Relaxed point defects in Zr4CuN2 (Cmcm)

Each is one defect in a periodic cell, named by the atoms that it adds and removes. Nearby atoms may have rearranged, and its site needn't be the most stable one. Unless it was free, the lattice is the bulk crystal's, which may come from another functional.

One interstitial Cu atom (Cu11N20Zr40), relaxed in r2SCAN with the lattice free:
71
Lattice="8.3155 -5.565 0.0236 16.631 0 0 0 -0.0502 11.7256" pbc="T T T"
N 5.013 -1.45 0.7
N 14.98 -1.45 0.7
N 18.312 -1.482 0.704
N 8.294 -1.4 0.692
N 11.699 -1.4 0.692
Zr 6.669 -2.875 1.242
Zr 13.324 -2.875 1.242
Zr 16.645 -2.89 1.235
Zr 19.978 -2.89 1.235
Zr 9.996 -2.641 1.238
Cu 9.996 -5.026 1.397
Cu 8.33 -4.257 2.945
Cu 11.662 -4.257 2.945
Cu 14.948 -4.249 2.891
Cu 18.312 -4.227 2.921
Cu 21.676 -4.249 2.891
Zr 4.993 -0.803 2.945
Zr 14.999 -0.803 2.945
Zr 8.308 -0.747 2.952
Zr 11.685 -0.747 2.952
Zr 1.681 -0.993 3.161
Zr 16.609 -2.994 4.624
Zr 20.014 -2.994 4.624
Zr 6.675 -2.937 4.594
Zr 9.996 -2.928 4.59
Zr 13.317 -2.937 4.594
N 5.012 -1.505 5.137
N 8.334 -1.495 5.128
N 11.659 -1.495 5.128
N 14.98 -1.505 5.137
N 18.312 -1.573 5.241
Zr 6.665 -0.026 5.846
Zr 13.327 -0.026 5.846
Zr 0.012 -0.029 5.862
Zr 3.35 -0.029 5.862
Zr 9.996 -0.033 5.857
N 6.677 -4.104 6.572
N 9.996 -4.107 6.575
N 13.315 -4.104 6.572
N 16.65 -4.122 6.605
N 19.973 -4.122 6.605
Zr 5.012 -2.669 7.115
Zr 8.337 -2.664 7.107
Zr 11.656 -2.664 7.107
Zr 14.981 -2.669 7.115
Zr 18.312 -2.689 7.142
Zr 9.996 -4.791 8.777
Zr 13.337 -4.785 8.755
Zr 16.643 -4.807 8.788
Zr 19.981 -4.807 8.788
Zr 23.286 -4.785 8.755
Cu 3.355 -1.313 8.773
Cu 6.668 -1.326 8.778
Cu 9.996 -1.324 8.775
Cu 13.325 -1.326 8.778
Cu 16.638 -1.313 8.773
Zr 5.016 -2.697 10.438
Zr 8.338 -2.667 10.44
Zr 11.654 -2.667 10.44
Zr 14.976 -2.697 10.438
Zr 18.312 -2.674 10.437
N 6.657 -4.105 10.986
N 9.996 -4.105 10.997
N 13.336 -4.105 10.986
N 16.645 -4.096 10.996
N 19.979 -4.096 10.996
Zr 3.496 -0.067 11.504
Zr 16.497 -0.067 11.504
Zr 15 -5.589 11.725
Zr 21.623 -5.589 11.725
Zr 18.312 -5.539 11.706
